Relaxed structures: GaAs0.4375Sb0.5625/In0.25Al0.75As on In0.125Ga0.875As(001)

Each layer is strained to the substrate's lattice, and an alloy is one quasirandom cell.

Bulk GaAs0.4375Sb0.5625, strained in its (001) plane (7 As, 16 Ga and 9 Sb atoms), relaxed in r2SCAN+rVV10:
32
Lattice="8.0681 0 0 0 8.0681 0 0 0 12.1633" pbc="T T T"
Ga 0.022 4.037 0.573
Ga 0.092 0.007 0.66
Ga 4.024 3.919 0.677
Ga 3.93 0.105 0.762
As 1.978 0.05 2.219
Sb 6.077 0.036 2.24
Sb 1.988 4.008 2.229
Sb 6.09 3.994 2.233
Ga 2.015 6.158 3.656
Ga 1.923 1.935 3.776
Ga 6.044 6.048 3.801
Ga 6.169 2.014 3.918
As 0.067 1.997 5.35
Sb 0.051 6.062 5.335
Sb 3.974 6.068 5.346
Sb 3.994 2.002 5.353
Ga 0.106 3.929 6.84
Ga 0.09 0.096 6.862
Ga 3.932 0 6.978
Ga 3.917 4.034 6.954
As 1.973 0.028 8.414
Sb 6.081 0.032 8.41
As 1.974 4.001 8.414
Sb 6.08 4 8.411
Ga 1.925 6.049 9.783
Ga 2.005 2.014 9.88
Ga 6.169 6.063 9.965
Ga 6.046 2.001 10.065
As 0.043 2.002 11.376
As 3.979 1.991 11.375
As 0.065 6.072 11.374
Sb 3.997 6.065 11.381

Bulk In0.25Al0.75As, strained in its (001) plane (12 Al, 16 As and 4 In atoms), relaxed in r2SCAN+rVV10:
32
Lattice="8.0681 0 0 0 8.0681 0 0 0 11.6538" pbc="T T T"
Al 4.081 4.051 0.703
Al 8.018 4.055 0.701
Al 4.089 8.049 0.705
In 8.012 8.046 0.702
As 2.013 4.035 2.005
As 2.114 0 2.095
As 6.05 4.047 2.208
As 5.951 8.061 2.298
In 2.029 2.041 3.67
Al 6.037 2.036 3.673
In 2.03 6.028 3.67
Al 6.038 6.036 3.666
As 4.13 2.026 5.207
As 7.971 2.018 5.186
As 4.143 6.041 5.186
As 7.96 6.05 5.165
Al 4.074 4.046 6.58
Al 8.021 4.047 6.579
Al 4.077 8.054 6.584
Al 8.024 8.055 6.581
As 2.024 4.13 7.904
As 2.018 7.973 7.927
As 6.036 4.033 8.034
As 6.051 0 8.056
In 2.041 2.029 9.445
Al 6.033 2.03 9.447
Al 2.037 6.037 9.438
Al 6.037 6.037 9.446
As 8.062 5.952 10.81
As 7.962 2.115 10.901
As 4.05 6.051 10.899
As 4.148 2.015 10.989

A superlattice of the two layers (17 Al, 33 As, 24 Ga, 7 In and 15 Sb atoms), relaxed in r2SCAN:
96
Lattice="8.0681 0 0 0 8.0681 0 0 0 35.7435" pbc="T T T"
Ga 8.014 4.035 0.669
Ga 0.024 0.006 0.761
Ga 3.994 0.034 0.805
Ga 4.086 4.001 0.756
As 1.993 0.039 2.216
Sb 1.989 4.021 2.229
Sb 6.064 0.025 2.375
Sb 6.084 4.008 2.38
Ga 2.01 6.16 3.676
Ga 1.957 1.938 3.772
Ga 6.049 6.052 3.927
Ga 6.164 2.014 4.016
As 0.104 1.999 5.37
Sb 3.982 2.004 5.409
Sb 0.08 6.066 5.393
Sb 3.947 6.068 5.399
Ga 0.107 0.108 6.89
Ga 0.117 3.924 6.872
Ga 3.925 0 7.021
Ga 3.91 4.037 7
As 1.972 0.033 8.443
Sb 6.092 0.037 8.426
As 1.971 4.001 8.448
Sb 6.085 4.005 8.435
Ga 1.931 6.056 9.794
Ga 2.004 2.012 9.893
Ga 6.181 6.072 9.986
Ga 6.056 2.002 10.083
As 0.058 2.004 11.39
As 3.972 1.979 11.366
As 0.084 6.078 11.384
Sb 3.995 6.08 11.381
Ga 0.052 4.043 12.74
Ga 0.112 0.009 12.832
Ga 3.998 3.914 12.796
Ga 3.914 0.113 12.934
Sb 6.069 3.992 14.308
Sb 6.079 0.046 14.361
As 1.979 0.062 14.425
Sb 2.012 4.017 14.408
Ga 6.004 6.035 15.856
Ga 2.045 6.16 15.856
Ga 1.932 1.959 15.984
Ga 6.161 2.04 15.995
Sb 8.05 5.971 17.393
Sb 4.055 1.998 17.501
As 0.003 2.091 17.466
Sb 4.039 6.075 17.514
Al 8.043 3.948 19.034
In 8.003 0.057 19.054
Al 4.052 4.024 19.126
Al 4.092 0.01 19.171
As 1.988 4.009 20.405
As 2.082 0.008 20.491
As 6.072 4.006 20.554
As 5.984 0.017 20.697
In 2.002 6.023 22.038
Al 6.055 6.017 22.002
In 2.024 2.03 22.075
Al 6.041 2.041 22.069
As 4.146 6.031 23.51
As 7.945 6.042 23.532
As 4.132 2.024 23.583
As 7.967 2.018 23.572
Al 8.018 4.046 24.941
Al 4.073 4.053 24.925
Al 4.079 8.038 24.922
Al 8.018 8.047 24.937
As 2.025 4.13 26.242
As 2.019 7.966 26.261
As 6.03 4.033 26.373
As 6.044 8.062 26.393
In 2.039 2.027 27.774
Al 6.031 2.027 27.769
Al 2.035 6.033 27.764
Al 6.033 6.034 27.77
As 8.056 5.947 29.119
As 7.954 2.113 29.221
As 4.049 6.045 29.206
As 4.151 2.016 29.303
Al 4.083 8.044 30.645
Al 4.087 4.054 30.659
Al 8.004 4.06 30.664
In 8.007 8.035 30.66
As 2.013 4.045 31.93
As 2.117 8.058 32.027
As 6.041 4.061 32.18
As 5.935 8.045 32.235
In 2.028 2.046 33.569
Al 6.029 2.016 33.587
In 2.057 6.023 33.601
Al 6.021 6.056 33.643
As 4.12 2.016 35.1
As 7.973 1.998 35.059
As 7.989 6.076 35.076
As 4.124 6.053 35.173
